Relaxed surfaces of Pd3B2 (Ia-3)

Miller indices refer to the conventional cell with roughly a = 10.0 Å. A slab's termination, or an adsorbate's site, needn't be the most stable one. Unless it was free, the lattice is the bulk crystal's, which may come from another functional.

A (111) slab (64 B and 96 Pd atoms), relaxed in r2SCAN:
160
Lattice="14.2405 0 0 7.1202 12.3326 0 0 0 25.1054" pbc="T T F"
Pd 14.519 1.96 7.346
Pd 8.678 11.111 7.346
Pd 19.524 11.594 7.346
Pd 6.805 2.252 7.743
Pd 8.888 4.767 7.743
Pd 5.668 5.314 7.743
B 8.817 2.728 7.857
B 5.074 3.333 7.857
B 7.469 6.272 7.857
B 0 0 8.005
Pd 12.539 5.015 7.954
Pd 17.868 8.352 7.954
Pd 12.314 11.299 7.954
B 6.777 0.22 8.128
B 10.662 5.76 8.128
B 3.922 6.353 8.128
Pd 3.926 1.616 8.208
Pd 10.879 2.592 8.208
Pd 6.557 8.125 8.208
B 11.008 0.478 8.433
B 2.03 2.56 8.433
B 13.006 3.047 8.422
B 13.833 6.581 8.361
B 15.865 8.689 8.361
B 8.322 9.295 8.433
B 13.023 9.395 8.361
B 19.339 9.74 8.422
B 10.377 11.878 8.422
Pd 8.903 0.767 8.66
Pd 3.333 4.239 8.66
Pd 15.865 6.627 8.665
Pd 9.125 7.327 8.66
Pd 12.048 7.612 8.665
Pd 14.809 10.426 8.665
Pd 14.824 3.87 9.25
Pd 10.18 9.892 9.25
Pd 17.717 10.903 9.25
Pd 1.629 0.664 9.333
Pd 12.85 1.079 9.333
Pd 6.881 10.589 9.333
Pd 5.59 3.183 10.128
Pd 8.689 3.249 10.128
Pd 7.082 5.9 10.128
Pd 6.759 0.166 10.309
Pd 10.717 5.771 10.309
Pd 3.884 6.396 10.309
Pd 13.907 6.258 10.571
Pd 16.108 8.915 10.571
Pd 12.706 9.492 10.571
Pd 12.387 3.475 10.676
Pd 19.277 8.99 10.676
Pd 11.057 12.2 10.676
B 8.607 1.192 10.753
B 3.849 4.283 10.753
B 16.032 6.786 10.792
B 8.905 6.858 10.753
B 12.101 7.388 10.792
B 14.588 10.491 10.792
B 5.335 1.384 11.315
B 10.375 3.928 11.315
B 14.219 4.272 11.26
B 5.651 7.021 11.315
B 10.83 10.215 11.26
B 17.672 10.178 11.26
B 2.05 0.691 11.37
B 12.617 1.43 11.37
B 7.12 4.111 11.351
B 6.694 10.212 11.37
Pd 14.683 2.116 11.628
Pd 8.732 10.892 11.628
Pd 19.307 11.657 11.628
Pd 16.217 4.838 11.679
Pd 10.322 8.201 11.679
Pd 16.182 11.625 11.679
Pd 10.433 1.824 11.759
Pd 3.483 2.385 11.759
Pd 7.444 8.123 11.759
Pd 7.206 2.159 12.196
Pd 5.387 5.012 12.196
Pd 8.768 5.161 12.196
Pd 12.593 7.171 12.909
Pd 15.974 7.32 12.909
Pd 14.155 10.174 12.909
Pd 13.916 4.209 13.346
Pd 17.878 9.947 13.346
Pd 10.928 10.509 13.346
Pd 5.179 0.707 13.426
Pd 11.039 4.131 13.426
Pd 5.144 7.494 13.426
Pd 2.054 0.675 13.478
Pd 12.629 1.441 13.478
Pd 6.678 10.216 13.478
B 14.667 2.121 13.735
B 8.744 10.903 13.735
B 19.311 11.642 13.735
B 10.53 2.117 13.846
B 3.689 2.155 13.846
B 15.71 5.312 13.791
B 7.142 8.061 13.846
B 14.24 8.222 13.754
B 10.986 8.404 13.791
B 16.026 10.949 13.791
B 6.773 1.841 14.314
B 9.26 4.945 14.314
B 5.328 5.547 14.314
Pd 10.304 0.133 14.43
Pd 2.083 3.342 14.43
B 12.456 5.475 14.352
B 17.512 8.05 14.352
Pd 8.973 8.857 14.43
B 12.754 11.141 14.352
Pd 8.654 2.84 14.534
Pd 5.253 3.418 14.534
Pd 7.454 6.075 14.534
Pd 17.477 5.937 14.796
Pd 10.643 6.562 14.796
Pd 14.601 12.167 14.796
Pd 14.279 6.432 14.977
Pd 12.672 9.083 14.977
Pd 15.771 9.15 14.977
Pd 14.48 1.743 15.773
Pd 8.51 11.254 15.773
Pd 19.731 11.668 15.773
Pd 3.644 1.43 15.856
Pd 11.181 2.441 15.856
Pd 6.537 8.462 15.856
Pd 6.552 1.907 16.44
Pd 9.313 4.72 16.44
Pd 12.236 5.006 16.445
Pd 5.496 5.705 16.44
Pd 18.028 8.093 16.445
Pd 12.458 11.566 16.445
B 10.984 0.454 16.684
B 2.022 2.593 16.684
B 8.338 2.938 16.744
B 13.038 3.038 16.673
B 5.495 3.643 16.744
B 7.528 5.752 16.744
B 8.355 9.285 16.684
B 19.331 9.772 16.673
B 10.352 11.855 16.673
Pd 14.804 4.208 16.898
Pd 10.482 9.741 16.898
Pd 17.435 10.717 16.898
B 17.439 5.979 16.977
B 10.699 6.573 16.977
B 14.583 12.113 16.977
B 0 0 17.1
Pd 9.047 1.034 17.151
Pd 3.492 3.981 17.151
B 13.892 6.061 17.248
Pd 8.822 7.318 17.151
B 16.286 9 17.248
B 12.544 9.604 17.248
Pd 15.693 7.019 17.362
Pd 12.473 7.566 17.362
Pd 14.556 10.081 17.362
Pd 1.837 0.739 17.759
Pd 12.682 1.221 17.759
Pd 6.842 10.372 17.759

A (110) slab (32 B and 48 Pd atoms), relaxed in r2SCAN with the first 33 atoms held:
80
Lattice="8.7205 0 0 -2.9068 8.2217 0 0 0 27.3684" pbc="T T F"
B 4.36 0 11.028
Pd -0.401 2.252 11.018
B -1.453 4.111 11.028
Pd 6.215 5.97 11.038
B 1.699 1.882 11.328
Pd 3.843 2.048 11.345
Pd 6.464 0.178 11.355
B -1.208 7.021 12.507
Pd 6.215 3.173 12.633
Pd -0.401 5.032 12.643
Pd 3.843 5.417 12.655
B 7.512 1.375 12.808
B 1.699 5.485 12.808
Pd 0.92 0.75 12.983
Pd 1.971 3.355 12.973
Pd 0.92 7.484 12.96
B 4.115 3.257 13.108
B 7.022 4.284 14.288
Pd 6.464 6.361 14.27
Pd 3.826 8.209 14.26
Pd 3.557 1.683 14.578
B 1.453 2.055 14.588
Pd -0.65 2.428 14.598
B 4.36 6.166 14.588
Pd 4.894 4.124 14.916
Pd 2.257 5.971 14.906
B 1.699 8.048 14.888
B 7.512 0.854 16.068
Pd 0.936 0.756 16.203
Pd 1.987 3.36 16.193
Pd -0.92 4.848 16.215
B 4.115 2.736 16.368
B -1.699 6.847 16.368
Pd 3.477 2.122 7.313
Pd 0.883 4.002 7.252
B 3.965 0.078 7.365
B 1.389 1.95 7.454
B 4.145 6.231 7.552
B -1.163 3.88 7.745
Pd 6.198 5.564 7.669
Pd 2.122 6.554 7.75
Pd -0.619 1.853 7.841
Pd -0.946 8.166 7.793
B 1.665 4.896 8.983
Pd 4.995 0.748 9.118
Pd 3.827 4.823 9.111
Pd 4.845 7.478 9.051
B 4.127 2.709 9.237
B -1.811 6.836 9.167
Pd 6.223 3.205 9.395
Pd -0.413 5.151 9.409
B 7.083 1.218 9.537
Pd 1.943 2.83 9.483
Pd 1.957 6.163 10.738
B 4.102 6.346 10.735
Pd -0.653 8.036 10.689
Pd 4.879 6.91 16.522
Pd 0.375 7.324 16.474
Pd 5.39 0.96 16.555
B 1.176 5.326 16.646
Pd 7.801 2.069 17.766
Pd 5.21 3.88 17.758
B 1.213 2.23 17.908
Pd 2.493 6.514 18.079
B 4.234 0.086 18.156
B -1.413 4.064 18.157
Pd 3.273 1.947 18.252
B 4.565 5.813 18.417
Pd -1.971 6.068 18.428
Pd 0.679 4.295 18.522
Pd 0.294 7.298 19.631
Pd 4.877 7.542 19.637
Pd 5.38 0.946 19.691
B 4.674 2.875 19.672
Pd 3.451 4.63 19.73
Pd 0.847 1.398 19.792
B 1.606 5.669 19.764
B -1.78 7.631 19.787
B 7.432 1.35 19.876
Pd 6.73 3.292 20.001

A (211) slab (48 B and 72 Pd atoms), relaxed in r2SCAN with the first 46 atoms held:
120
Lattice="8.7205 0 0 0 14.2405 0 0 0 26.4521" pbc="T T F"
B 1.699 6.82 11.09
Pd 8.07 11.008 11.086
B 1.453 3.56 11.264
Pd 3.826 7.448 11.251
B 1.453 10.68 11.264
Pd 7.801 13.913 11.277
B 1.208 0.3 11.437
Pd 3.557 10.353 11.441
Pd 6.75 5.505 12.02
Pd 6.733 8.725 12.014
Pd 1.987 12.613 12.001
B 4.605 5.641 12.118
Pd 2.506 1.945 12.185
Pd 2.506 5.165 12.202
B 4.115 12.16 12.465
B 4.605 1.78 12.638
Pd 6.75 1.933 12.57
B 4.605 8.9 12.638
Pd 0.65 7.13 12.947
Pd 0.401 3.55 13.123
B 7.512 10.38 13.146
Pd 5.163 13.923 13.124
B 7.267 0 13.319
Pd 4.878 3.878 13.326
B 7.267 7.12 13.319
Pd 0.936 10.363 13.312
Pd 0.65 0.318 13.514
B 7.022 3.86 13.493
Pd 5.413 10.69 13.515
Pd 5.163 7.11 13.692
B 1.208 5.34 14
B 1.208 12.46 14
Pd 7.784 12.308 14.068
B 1.699 2.08 14.174
Pd 3.308 9.075 14.436
B 1.208 8.6 14.52
Pd 3.308 12.295 14.454
Pd 3.826 1.627 14.637
Pd 7.801 5.515 14.624
Pd 7.784 8.735 14.618
Pd 2.257 3.888 15.197
B 4.605 13.94 15.201
Pd 6.733 0.328 15.362
B 4.36 3.56 15.375
Pd 1.987 6.793 15.388
B 4.36 10.68 15.375
Pd 5.736 7.744 7.369
Pd 0.511 0.352 7.6
Pd 0.196 7.536 7.592
Pd 0.317 3.28 7.846
Pd 7.302 5.415 7.878
Pd 3.867 1.616 8.004
B 0.621 5.468 8.135
Pd 3.568 12.581 8.082
B 1.783 1.878 8.249
B 7.271 8.749 8.297
Pd 8.266 11.89 8.26
B 1.618 8.742 8.445
B 1.391 12.834 8.38
B 7.88 1.561 8.607
Pd 3.652 8.974 8.591
B 8.718 9.569 8.595
Pd 6.464 14.136 8.726
Pd 2.316 6.609 9.038
B 4.515 7.101 8.996
Pd 6.033 10.481 9.113
B 4.367 14.141 9.114
Pd 6.51 3.152 9.187
Pd 1.835 10.892 9.221
B 4.473 3.146 9.279
B 4.015 10.916 9.329
Pd 2.493 3.531 9.453
Pd 2.274 0.126 9.652
Pd 6.499 7.264 9.826
B 6.974 12.361 9.777
B 6.916 5.154 9.856
Pd 4.764 5.143 9.988
B 7.601 9.181 9.953
B 7.015 1.371 10.265
Pd 0.329 5.148 10.328
Pd 0.341 1.967 10.485
Pd 4.947 12.599 10.526
Pd 4.902 1.392 10.58
Pd 0.932 8.692 10.607
Pd 6.471 3.207 15.512
B 4.141 7.456 15.572
Pd 4.949 5.532 16.002
Pd 0.992 1.563 16.09
Pd 0.972 12.627 16.076
Pd 5.469 9.074 16.219
Pd 5.434 12.269 16.284
B 7.528 12.747 16.276
B 7.082 4.991 16.612
B 7.669 1.762 16.681
Pd 0.958 9 16.681
B 7.57 8.85 16.828
Pd 3.723 0.005 17.133
Pd 3.287 10.551 17.188
B 1.754 3.351 17.314
Pd 7.867 10.948 17.322
Pd 3.896 3.41 17.422
Pd 8.431 3.594 17.431
Pd 8.127 6.724 17.35
B 1.469 7.142 17.505
B 1.215 10.973 17.47
B 1.533 14.229 17.483
Pd 3.582 7.565 17.608
Pd 8.152 14.184 17.698
Pd 6.159 2.034 18.114
Pd 2.081 5.31 18.057
B 4.16 5.533 18.118
B 4.095 12.394 18.075
B 4.719 9.234 18.324
B 4.228 1.567 18.387
Pd 6.125 4.942 18.476
Pd 2.147 1.666 18.564
Pd 2.059 12.555 18.567
Pd 6.708 8.694 18.698
Pd 5.37 11.072 18.897
B 6.669 6.758 18.972

A (321) slab (64 B and 96 Pd atoms), relaxed in r2SCAN with the first 66 atoms held:
160
Lattice="8.7205 0 0 -2.9068 21.7527 0 0 0 26.023" pbc="T T F"
B 1.208 16.764 10.923
Pd 0.92 6.01 11.066
B 7.022 9.777 11.142
Pd 2.257 11.573 11.173
B 1.699 4.011 11.255
B 4.605 14.887 11.255
Pd -1.971 14.839 11.415
Pd -0.401 20.77 11.408
Pd 3.826 4.597 11.531
Pd 2.506 15.122 11.677
Pd 4.894 9.83 11.788
B 1.699 20.522 11.823
Pd 3.843 20.685 11.785
Pd 6.75 2.544 11.92
Pd 2.257 18.37 11.903
Pd 2.506 2.176 12.034
B 4.605 2.658 12.041
Pd -0.65 8.124 12.043
B 1.453 7.769 12.155
B 4.36 18.645 12.155
Pd 3.557 7.414 12.267
B -1.699 12.879 12.268
Pd 0.401 13.362 12.276
Pd 4.878 12.994 12.39
Pd -2.257 18.92 12.406
Pd 6.733 5.707 12.522
Pd 4.878 16.606 12.525
B -1.699 16.768 12.487
Pd 0.401 0.416 12.633
Pd -0.92 10.941 12.779
Pd 4.878 0.699 12.895
Pd 0.401 16.521 12.902
B 7.022 0.651 13.055
Pd 0.65 3.965 13.137
B 1.208 11.527 13.055
B 4.605 5.761 13.168
Pd 1.987 9.527 13.244
B -1.208 20.527 13.387
B 7.267 3.884 13.501
B 1.453 14.761 13.501
B 4.115 8.995 13.614
B 1.208 2.008 13.833
Pd 0.92 19.994 13.757
Pd 5.163 3.804 13.865
B 7.512 7.118 13.946
B 1.699 17.995 13.946
Pd 0.936 7.07 14.106
Pd 2.506 13.001 14.1
Pd 3.826 18.581 14.223
Pd 5.413 7.353 14.368
Pd 7.801 2.062 14.479
B 4.605 12.753 14.514
Pd 6.75 12.916 14.476
Pd 5.163 10.601 14.595
Pd -1.971 16.528 14.611
Pd 2.257 0.355 14.734
Pd 2.506 16.16 14.725
B 4.605 16.642 14.733
B 4.36 0 14.846
B -1.453 10.876 14.846
B 1.208 5.11 14.96
Pd 3.308 5.593 14.967
Pd 3.557 21.397 14.959
Pd 7.784 5.225 15.082
Pd 0.65 11.151 15.098
B 1.208 9 15.178
Pd 0.996 21.194 7.373
Pd 3.529 19.454 7.959
B -0.959 21.155 7.974
B 1.447 19.304 8.194
B 1.586 2.843 8.402
Pd -0.599 19.212 8.488
B 4.62 0.869 8.743
Pd 6.714 13.759 8.681
B 4.027 17.535 8.668
Pd 1.091 12.347 8.804
Pd -0.203 7.098 8.853
Pd 6.69 0.926 9.016
Pd 2.496 1.172 9.015
B -0.883 12.089 8.966
B 1.764 6.578 9.104
Pd 3.843 6.725 9.14
Pd 2.023 17.52 9.115
Pd 2.333 4.461 9.241
Pd 3.78 10.291 9.288
B 4.49 4.835 9.45
B 1.685 10.43 9.387
B -1.517 15.57 9.381
Pd -0.362 10.069 9.483
Pd 5.098 16.019 9.52
Pd -2.456 21.129 9.513
B 4.172 20.679 9.57
Pd 0.523 15.153 9.726
Pd 4.831 2.721 9.797
B 6.976 2.857 9.77
Pd 6.525 4.902 9.787
Pd 3.825 13.477 9.841
Pd 1.999 20.748 9.796
Pd 0.331 2.657 10.084
Pd 6.2 8.152 10.052
Pd 5.02 18.75 10.109
Pd 1.951 8.475 10.19
B 4.136 8.435 10.314
B -1.585 19.295 10.345
B 1.727 13.556 10.368
Pd 6.442 11.718 10.501
Pd -0.936 17.281 10.545
B 7.525 6.598 10.578
B 4.338 11.671 10.739
B 1.318 0.828 10.792
Pd -0.946 8.851 15.089
Pd -1.995 19.707 15.191
Pd 2.108 3.127 15.372
Pd 0.385 14.333 15.377
Pd 4.844 14.671 15.467
Pd 3.282 8.883 15.59
Pd 4.952 1.766 15.811
B -1.717 14.634 15.81
Pd 0.61 17.9 15.762
B 4.159 3.776 15.911
B 4.651 19.773 15.887
B 1.781 12.753 16.124
B -1.465 17.841 16.253
B 7 1.214 16.421
Pd 3.864 12.118 16.465
Pd 5.137 17.82 16.5
B 1.148 15.933 16.619
B 4.642 10.124 16.664
Pd 0.919 20.92 16.675
B -1.295 21.13 16.653
Pd 6.724 10.724 16.851
Pd 6.02 4.284 17.037
B 3.99 5.105 17.083
Pd 5.382 21.371 17.061
Pd -0.306 2.593 17.208
Pd 5.55 8.272 17.172
Pd 0.807 8.855 17.238
Pd 2.458 14.361 17.198
Pd -0.938 16.053 17.175
B 7.991 4.553 17.319
Pd 1.273 4.907 17.287
B 7.475 8.808 17.307
B 5.277 6.252 17.355
Pd 6.458 13.438 17.388
B 1.681 2.672 17.543
Pd 3.105 6.942 17.506
Pd 7.728 6.61 17.605
B 4.459 13.879 17.562
B 1.184 19.022 17.604
Pd 3.236 19.501 17.56
B 1.129 6.948 17.748
Pd -0.908 19.185 17.709
Pd 3.626 2.987 17.902
B 3.768 17.307 17.985
Pd 2.072 0.771 18.072
B 4.196 0.915 18.23
Pd 1.789 17.147 18.175
B 2.331 21.274 18.232
Pd 6.284 1.293 18.346
Pd 4.965 15.705 18.257
